Relaxed structures from a DFT study of GeBr4 adsorbed on bare Cu(111)

They can include metastable forms and reference structures, such as a clean host or a free molecule. Learned potentials proposed many of the starting structures, and made any amorphous part.

A slab (4 Br, 64 Cu and 1 Ge atoms), relaxed in r2SCAN+rVV10 with the first 32 atoms held:
69
Lattice="10.07 0 0 -5.035 8.7209 0 0 0 27" pbc="T T F"
Cu 0 1.454 5
Cu 2.518 1.454 5
Cu 5.035 1.454 5
Cu 7.553 1.454 5
Cu -1.259 3.634 5
Cu 1.259 3.634 5
Cu 3.776 3.634 5
Cu 6.294 3.634 5
Cu -2.518 5.814 5
Cu 0 5.814 5
Cu 2.518 5.814 5
Cu 5.035 5.814 5
Cu -3.776 7.994 5
Cu -1.259 7.994 5
Cu 1.259 7.994 5
Cu 3.776 7.994 5
Cu 1.259 0.727 7.056
Cu 3.776 0.727 7.056
Cu 6.294 0.727 7.056
Cu 8.811 0.727 7.056
Cu 0 2.907 7.056
Cu 2.518 2.907 7.056
Cu 5.035 2.907 7.056
Cu 7.553 2.907 7.056
Cu -1.259 5.087 7.056
Cu 1.259 5.087 7.056
Cu 3.776 5.087 7.056
Cu 6.294 5.087 7.056
Cu -2.518 7.267 7.056
Cu 0 7.267 7.056
Cu 2.518 7.267 7.056
Cu 5.035 7.267 7.056
Cu 2.483 0.018 9.1
Cu 7.507 0.029 9.134
Cu 10.048 0.021 9.109
Cu 1.228 2.2 9.091
Cu 3.743 2.201 9.069
Cu 6.274 2.199 9.1
Cu 8.782 2.198 9.105
Cu -0.037 4.373 9.135
Cu 2.477 4.385 9.111
Cu 5.032 4.365 9.103
Cu 7.525 4.378 9.112
Cu -1.277 6.555 9.118
Cu 1.234 6.557 9.102
Cu 3.735 6.554 9.092
Cu 6.275 6.556 9.088
Cu -0.021 8.714 9.103
Cu -0.039 1.458 11.127
Cu 2.494 1.496 11.114
Cu 4.986 1.477 11.1
Cu -1.288 3.673 11.148
Cu 1.232 3.662 11.142
Cu 3.761 3.672 11.095
Cu -2.564 5.841 11.127
Cu -0.033 5.832 11.145
Cu 4.991 5.833 11.094
Cu -3.847 7.999 11.135
Cu -1.296 8.042 11.145
Cu 3.75 8.018 11.103
Cu 7.511 1.455 11.173
Cu 6.221 3.671 11.171
Cu 2.523 5.835 11.159
Cu 1.224 8.03 11.185
Ge 3.885 0.919 13.189
Br 7.56 2.964 13.201
Br 1.263 6.475 13.21
Br 1.415 2.249 13.307
Br -2.564 7.31 13.348

A slab (4 Br, 64 Cu and 1 Ge atoms), relaxed in r2SCAN+rVV10 with the first 32 atoms held:
69
Lattice="10.07 0 0 -5.035 8.7209 0 0 0 27" pbc="T T F"
Cu 0 1.454 5
Cu 2.518 1.454 5
Cu 5.035 1.454 5
Cu 7.553 1.454 5
Cu -1.259 3.634 5
Cu 1.259 3.634 5
Cu 3.776 3.634 5
Cu 6.294 3.634 5
Cu -2.518 5.814 5
Cu 0 5.814 5
Cu 2.518 5.814 5
Cu 5.035 5.814 5
Cu -3.776 7.994 5
Cu -1.259 7.994 5
Cu 1.259 7.994 5
Cu 3.776 7.994 5
Cu 1.259 0.727 7.056
Cu 3.776 0.727 7.056
Cu 6.294 0.727 7.056
Cu 8.811 0.727 7.056
Cu 0 2.907 7.056
Cu 2.518 2.907 7.056
Cu 5.035 2.907 7.056
Cu 7.553 2.907 7.056
Cu -1.259 5.087 7.056
Cu 1.259 5.087 7.056
Cu 3.776 5.087 7.056
Cu 6.294 5.087 7.056
Cu -2.518 7.267 7.056
Cu 0 7.267 7.056
Cu 2.518 7.267 7.056
Cu 5.035 7.267 7.056
Cu 2.502 0.014 9.108
Cu 5.005 0.017 9.117
Cu 7.505 0.008 9.102
Cu 10.038 0.031 9.105
Cu 1.224 2.198 9.098
Cu 3.756 2.194 9.105
Cu 6.255 2.207 9.126
Cu 8.786 2.184 9.088
Cu -0.025 4.377 9.087
Cu 2.478 4.375 9.098
Cu 5.021 4.38 9.111
Cu 7.515 4.382 9.078
Cu -1.283 6.565 9.123
Cu 1.216 6.569 9.125
Cu 3.743 6.557 9.085
Cu 6.26 6.559 9.09
Cu -1.322 3.633 11.037
Cu 2.482 1.475 11.095
Cu 7.522 1.457 11.091
Cu 1.258 3.654 11.141
Cu 3.747 3.679 11.106
Cu 2.491 5.839 11.125
Cu -2.582 5.861 11.106
Cu 4.982 5.858 11.117
Cu -3.828 8.016 11.114
Cu 3.741 8.009 11.119
Cu -0.045 1.46 11.181
Cu 4.997 1.519 11.161
Cu 6.261 3.683 11.19
Cu -0.042 5.813 11.15
Cu -1.322 8.009 11.187
Cu 1.241 8.001 11.182
Br 4.985 0.129 13.196
Ge -0.475 4.911 13.315
Br 0.62 2.509 13.447
Br 7.176 4.015 13.565
Br -0.045 5.61 15.507

A slab (4 Br, 64 Cu and 1 Ge atoms), relaxed in r2SCAN+rVV10 with the first 32 atoms held:
69
Lattice="10.07 0 0 -5.035 8.7209 0 0 0 27" pbc="T T F"
Cu 0 1.454 5
Cu 2.518 1.454 5
Cu 5.035 1.454 5
Cu 7.553 1.454 5
Cu -1.259 3.634 5
Cu 1.259 3.634 5
Cu 3.776 3.634 5
Cu 6.294 3.634 5
Cu -2.518 5.814 5
Cu 0 5.814 5
Cu 2.518 5.814 5
Cu 5.035 5.814 5
Cu -3.776 7.994 5
Cu -1.259 7.994 5
Cu 1.259 7.994 5
Cu 3.776 7.994 5
Cu 1.259 0.727 7.056
Cu 3.776 0.727 7.056
Cu 6.294 0.727 7.056
Cu 8.811 0.727 7.056
Cu 0 2.907 7.056
Cu 2.518 2.907 7.056
Cu 5.035 2.907 7.056
Cu 7.553 2.907 7.056
Cu -1.259 5.087 7.056
Cu 1.259 5.087 7.056
Cu 3.776 5.087 7.056
Cu 6.294 5.087 7.056
Cu -2.518 7.267 7.056
Cu 0 7.267 7.056
Cu 2.518 7.267 7.056
Cu 5.035 7.267 7.056
Cu 2.493 0.012 9.096
Cu 5.008 0.016 9.092
Cu 7.524 0.01 9.118
Cu 10.027 0.011 9.101
Cu 1.227 2.196 9.078
Cu 3.751 2.193 9.097
Cu 6.257 2.191 9.095
Cu 8.78 2.199 9.082
Cu -0.031 4.374 9.078
Cu 2.484 4.391 9.109
Cu 5.004 4.393 9.106
Cu 7.526 4.393 9.115
Cu 6.259 6.549 9.126
Cu -1.294 6.56 9.127
Cu 1.236 6.566 9.117
Cu 3.746 6.562 9.105
Cu -0.038 1.491 11.115
Cu 2.465 1.487 11.111
Cu 4.995 1.502 11.146
Cu 7.524 1.504 11.106
Cu -1.296 3.632 11.112
Cu 1.219 3.623 11.118
Cu 3.732 3.627 11.112
Cu 6.253 3.642 11.114
Cu -0.02 5.778 11.092
Cu -1.31 8.044 11.125
Cu 1.219 8.049 11.133
Cu -3.807 8.051 11.101
Cu -2.576 5.832 11.205
Cu 2.471 5.802 11.158
Cu 4.997 5.812 11.152
Cu 3.756 8.057 11.164
Br 3.687 6.605 13.177
Ge -0.199 6.001 13.401
Br 0.097 8.628 13.434
Br -2.664 5.987 13.744
Br 0.601 5.343 15.492

A slab (4 Br, 64 Cu and 1 Ge atoms), relaxed in r2SCAN+rVV10 with the first 32 atoms held:
69
Lattice="10.07 0 0 -5.035 8.7209 0 0 0 27" pbc="T T F"
Cu 0 1.454 5
Cu 2.518 1.454 5
Cu 5.035 1.454 5
Cu 7.553 1.454 5
Cu -1.259 3.634 5
Cu 1.259 3.634 5
Cu 3.776 3.634 5
Cu 6.294 3.634 5
Cu -2.518 5.814 5
Cu 0 5.814 5
Cu 2.518 5.814 5
Cu 5.035 5.814 5
Cu -3.776 7.994 5
Cu -1.259 7.994 5
Cu 1.259 7.994 5
Cu 3.776 7.994 5
Cu 1.259 0.727 7.056
Cu 3.776 0.727 7.056
Cu 6.294 0.727 7.056
Cu 8.811 0.727 7.056
Cu 0 2.907 7.056
Cu 2.518 2.907 7.056
Cu 5.035 2.907 7.056
Cu 7.553 2.907 7.056
Cu -1.259 5.087 7.056
Cu 1.259 5.087 7.056
Cu 3.776 5.087 7.056
Cu 6.294 5.087 7.056
Cu -2.518 7.267 7.056
Cu 0 7.267 7.056
Cu 2.518 7.267 7.056
Cu 5.035 7.267 7.056
Cu 2.486 0.007 9.131
Cu 5.005 0.02 9.097
Cu 7.529 0.006 9.129
Cu 10.04 0.01 9.094
Cu 1.23 2.197 9.095
Cu 3.751 2.2 9.081
Cu 6.262 2.197 9.084
Cu 8.785 2.206 9.102
Cu -0.027 4.371 9.094
Cu 2.48 4.379 9.109
Cu 5.005 4.401 9.117
Cu 7.535 4.369 9.107
Cu -1.294 6.573 9.087
Cu 1.235 6.565 9.097
Cu 3.749 6.561 9.122
Cu 6.25 6.565 9.096
Cu -0.075 5.833 11.048
Cu -0.038 1.478 11.086
Cu 2.499 1.489 11.111
Cu 4.998 1.507 11.108
Cu 7.507 1.497 11.111
Cu 1.226 3.623 11.144
Cu 3.74 3.643 11.129
Cu 6.256 3.646 11.123
Cu -2.567 5.824 11.076
Cu 2.467 5.816 11.132
Cu 1.221 8.05 11.148
Cu -1.307 3.651 11.187
Cu 4.996 5.796 11.181
Cu -3.779 8.049 11.155
Cu -1.287 8.02 11.176
Cu 3.72 8.043 11.17
Br 5.116 7.311 13.185
Ge 1.637 5.824 13.36
Br -0.139 3.945 13.495
Br -0.108 7.793 13.486
Br 2.398 5.752 15.577

A slab (4 Br, 64 Cu and 1 Ge atoms), relaxed in r2SCAN+rVV10 with the first 32 atoms held:
69
Lattice="10.07 0 0 -5.035 8.7209 0 0 0 27" pbc="T T F"
Cu 0 1.454 5
Cu 2.518 1.454 5
Cu 5.035 1.454 5
Cu 7.553 1.454 5
Cu -1.259 3.634 5
Cu 1.259 3.634 5
Cu 3.776 3.634 5
Cu 6.294 3.634 5
Cu -2.518 5.814 5
Cu 0 5.814 5
Cu 2.518 5.814 5
Cu 5.035 5.814 5
Cu -3.776 7.994 5
Cu -1.259 7.994 5
Cu 1.259 7.994 5
Cu 3.776 7.994 5
Cu 1.259 0.727 7.056
Cu 3.776 0.727 7.056
Cu 6.294 0.727 7.056
Cu 8.811 0.727 7.056
Cu 0 2.907 7.056
Cu 2.518 2.907 7.056
Cu 5.035 2.907 7.056
Cu 7.553 2.907 7.056
Cu -1.259 5.087 7.056
Cu 1.259 5.087 7.056
Cu 3.776 5.087 7.056
Cu 6.294 5.087 7.056
Cu -2.518 7.267 7.056
Cu 0 7.267 7.056
Cu 2.518 7.267 7.056
Cu 5.035 7.267 7.056
Cu 2.489 0.005 9.092
Cu 5.005 0.004 9.13
Cu 7.522 0.022 9.103
Cu 10.037 0 9.124
Cu 1.225 2.182 9.07
Cu 3.752 2.21 9.107
Cu 6.284 2.209 9.114
Cu 8.773 2.196 9.105
Cu -0.013 4.373 9.061
Cu 2.5 4.377 9.106
Cu 5.008 4.375 9.109
Cu 7.528 4.399 9.138
Cu 6.259 6.55 9.132
Cu -1.307 6.568 9.079
Cu 1.241 6.573 9.093
Cu 3.752 6.561 9.136
Cu -0.073 5.866 11.044
Cu -0.032 1.479 11.105
Cu 2.481 1.468 11.093
Cu 4.993 1.481 11.091
Cu 1.227 3.561 11.096
Cu -1.247 3.671 11.15
Cu 2.459 5.842 11.134
Cu 7.539 1.511 11.154
Cu 3.726 3.629 11.194
Cu 6.297 3.649 11.153
Cu -2.542 5.837 11.182
Cu 4.976 5.832 11.165
Cu -3.845 8.04 11.155
Cu -1.28 8.05 11.166
Cu 1.211 8.008 11.199
Cu 3.74 8.018 11.171
Ge 1.052 4.973 12.888
Br 7.531 0.137 13.204
Br 5.128 4.319 13.199
Br -2.587 7.442 13.181
Br 0.505 5.502 15.066

A slab (4 Br, 64 Cu and 1 Ge atoms), relaxed in r2SCAN+rVV10 with the first 32 atoms held:
69
Lattice="10.07 0 0 -5.035 8.7209 0 0 0 27" pbc="T T F"
Cu 0 1.454 5
Cu 2.518 1.454 5
Cu 5.035 1.454 5
Cu 7.553 1.454 5
Cu -1.259 3.634 5
Cu 1.259 3.634 5
Cu 3.776 3.634 5
Cu 6.294 3.634 5
Cu -2.518 5.814 5
Cu 0 5.814 5
Cu 2.518 5.814 5
Cu 5.035 5.814 5
Cu -3.776 7.994 5
Cu -1.259 7.994 5
Cu 1.259 7.994 5
Cu 3.776 7.994 5
Cu 1.259 0.727 7.056
Cu 3.776 0.727 7.056
Cu 6.294 0.727 7.056
Cu 8.811 0.727 7.056
Cu 0 2.907 7.056
Cu 2.518 2.907 7.056
Cu 5.035 2.907 7.056
Cu 7.553 2.907 7.056
Cu -1.259 5.087 7.056
Cu 1.259 5.087 7.056
Cu 3.776 5.087 7.056
Cu 6.294 5.087 7.056
Cu -2.518 7.267 7.056
Cu 0 7.267 7.056
Cu 2.518 7.267 7.056
Cu 5.035 7.267 7.056
Cu 2.487 0.016 9.104
Cu 5.011 0.018 9.076
Cu 7.525 0.019 9.083
Cu 10.047 0.017 9.085
Cu 1.228 2.207 9.126
Cu 3.731 2.186 9.113
Cu 6.265 2.201 9.085
Cu 8.788 2.196 9.099
Cu -0.027 4.381 9.102
Cu 2.48 4.381 9.107
Cu 5.008 4.381 9.089
Cu 7.519 4.388 9.101
Cu -1.29 6.543 9.13
Cu 3.728 6.549 9.114
Cu 1.225 6.552 9.11
Cu 6.273 6.569 9.116
Cu -0.076 1.476 11.132
Cu 5.013 1.489 11.123
Cu 7.505 1.479 11.127
Cu -1.32 3.631 11.099
Cu 6.24 3.638 11.115
Cu 3.762 3.651 11.104
Cu 4.985 5.829 11.108
Cu -3.846 8.023 11.125
Cu -1.239 8.036 11.088
Cu 3.728 8.025 11.098
Cu 1.248 8.05 11.102
Cu 2.491 1.495 11.164
Cu 1.214 3.636 11.153
Cu -2.586 5.808 11.187
Cu -0.048 5.841 11.151
Cu 2.513 5.86 11.177
Br 1.232 5.085 13.187
Br 1.414 0.72 13.431
Ge -1.517 7.852 13.395
Br -2.78 5.706 13.71
Br -0.523 8.225 15.475

A slab (4 Br, 64 Cu and 1 Ge atoms), relaxed in rev-vdW-DF2 with the first 32 atoms held:
69
Lattice="10.204 0 0 -5.102 8.8369 0 0 0 27.3591" pbc="T T F"
Cu 0 1.473 5.066
Cu 2.551 1.473 5.066
Cu 5.102 1.473 5.066
Cu 7.653 1.473 5.066
Cu -1.276 3.682 5.066
Cu 1.276 3.682 5.066
Cu 3.826 3.682 5.066
Cu 6.378 3.682 5.066
Cu -2.551 5.891 5.066
Cu 0 5.891 5.066
Cu 2.551 5.891 5.066
Cu 5.102 5.891 5.066
Cu -3.826 8.1 5.066
Cu -1.276 8.1 5.066
Cu 1.276 8.1 5.066
Cu 3.826 8.1 5.066
Cu 1.276 0.737 7.15
Cu 3.826 0.737 7.15
Cu 6.378 0.737 7.15
Cu 8.928 0.737 7.15
Cu 0 2.946 7.15
Cu 2.551 2.946 7.15
Cu 5.102 2.946 7.15
Cu 7.653 2.946 7.15
Cu -1.276 5.155 7.15
Cu 1.276 5.155 7.15
Cu 3.826 5.155 7.15
Cu 6.378 5.155 7.15
Cu -2.551 7.364 7.15
Cu 0 7.364 7.15
Cu 2.552 7.364 7.15
Cu 5.102 7.364 7.15
Cu 5.066 0.01 9.226
Cu 7.633 0.032 9.231
Cu 10.177 0.011 9.214
Cu 1.256 2.211 9.202
Cu 3.801 2.233 9.211
Cu 6.355 2.229 9.22
Cu 8.904 2.224 9.224
Cu -0.053 4.441 9.229
Cu 2.535 4.43 9.208
Cu 5.081 4.417 9.24
Cu 7.63 4.439 9.242
Cu -1.302 6.64 9.225
Cu 1.238 6.63 9.214
Cu 3.801 6.65 9.197
Cu 6.362 6.646 9.237
Cu 2.524 0.014 9.256
Cu 5.072 1.487 11.244
Cu 1.242 3.717 11.229
Cu 1.262 8.112 11.247
Cu -0.013 1.496 11.266
Cu 2.52 1.508 11.283
Cu 7.604 1.452 11.295
Cu -1.288 3.699 11.313
Cu 3.788 3.734 11.315
Cu 6.316 3.726 11.294
Cu -2.601 5.914 11.303
Cu 0.007 5.907 11.314
Cu 2.523 5.912 11.265
Cu 5.045 5.914 11.253
Cu -3.877 8.103 11.299
Cu -1.29 8.139 11.289
Cu 3.775 8.091 11.271
Br -1.296 6.703 13.348
Ge 1.012 2.714 13.427
Br 7.615 2.915 13.363
Br 0.258 0.114 13.557
Br 3.645 2.149 13.566

A slab (4 Br, 64 Cu and 1 Ge atoms), relaxed in vdW-DF2 with the first 32 atoms held:
69
Lattice="10.6168 0 0 -5.3084 9.1944 0 0 0 28.4661" pbc="T T F"
Cu 0 1.533 5.271
Cu 2.655 1.533 5.271
Cu 5.308 1.533 5.271
Cu 7.963 1.533 5.271
Cu -1.327 3.831 5.271
Cu 1.327 3.831 5.271
Cu 3.981 3.831 5.271
Cu 6.636 3.831 5.271
Cu -2.655 6.13 5.271
Cu 0 6.13 5.271
Cu 2.655 6.13 5.271
Cu 5.308 6.13 5.271
Cu -3.981 8.428 5.271
Cu -1.327 8.428 5.271
Cu 1.327 8.428 5.271
Cu 3.981 8.428 5.271
Cu 1.327 0.766 7.439
Cu 3.981 0.766 7.439
Cu 6.636 0.766 7.439
Cu 9.289 0.766 7.439
Cu 0 3.065 7.439
Cu 2.655 3.065 7.439
Cu 5.308 3.065 7.439
Cu 7.963 3.065 7.439
Cu -1.327 5.363 7.439
Cu 1.327 5.363 7.439
Cu 3.981 5.363 7.439
Cu 6.636 5.363 7.439
Cu -2.655 7.662 7.439
Cu 0 7.662 7.439
Cu 2.655 7.662 7.439
Cu 5.308 7.662 7.439
Cu 2.65 0.012 9.616
Cu 7.946 0.041 9.584
Cu 10.604 0.007 9.558
Cu 1.32 2.309 9.576
Cu 3.943 2.329 9.634
Cu 6.632 2.316 9.591
Cu 9.264 2.319 9.587
Cu -0.034 4.607 9.608
Cu 2.656 4.603 9.588
Cu 5.291 4.582 9.627
Cu 7.95 4.614 9.623
Cu -3.973 6.894 9.587
Cu -1.341 6.904 9.607
Cu 1.293 6.892 9.575
Cu 3.967 6.897 9.551
Cu -0.028 9.192 9.584
Cu -0.017 1.501 11.656
Cu 5.289 1.53 11.675
Cu -1.301 3.833 11.732
Cu 1.325 3.846 11.732
Cu 6.588 3.854 11.748
Cu 2.653 6.177 11.684
Cu 5.282 6.169 11.702
Cu -4.046 8.43 11.694
Cu 1.338 8.44 11.683
Cu 3.964 8.417 11.706
Cu 2.622 1.532 11.786
Cu 7.94 1.461 11.778
Cu 3.969 3.864 11.843
Cu 0.045 6.14 11.75
Cu -2.711 6.157 11.757
Cu -1.321 8.487 11.752
Br 8.083 2.978 13.897
Br -1.281 6.896 13.897
Ge 1.478 3.673 14.261
Br 1.727 1.069 14.41
Br 4.025 4.259 14.499

The free adsorbate (4 Br and 1 Ge atoms), relaxed in rev-vdW-DF2:
5
pbc="F F F"
Ge 0 0 0
Br -0.164 1.712 -1.533
Br -1.281 0.499 1.848
Br 2.2 -0.255 0.636
Br -0.755 -1.957 -0.951

The free adsorbate (4 Br and 1 Ge atoms), relaxed in vdW-DF2:
5
pbc="F F F"
Ge 0.001 0 0
Br -0.165 1.755 -1.568
Br -1.316 0.51 1.891
Br 2.255 -0.259 0.647
Br -0.775 -2.006 -0.97
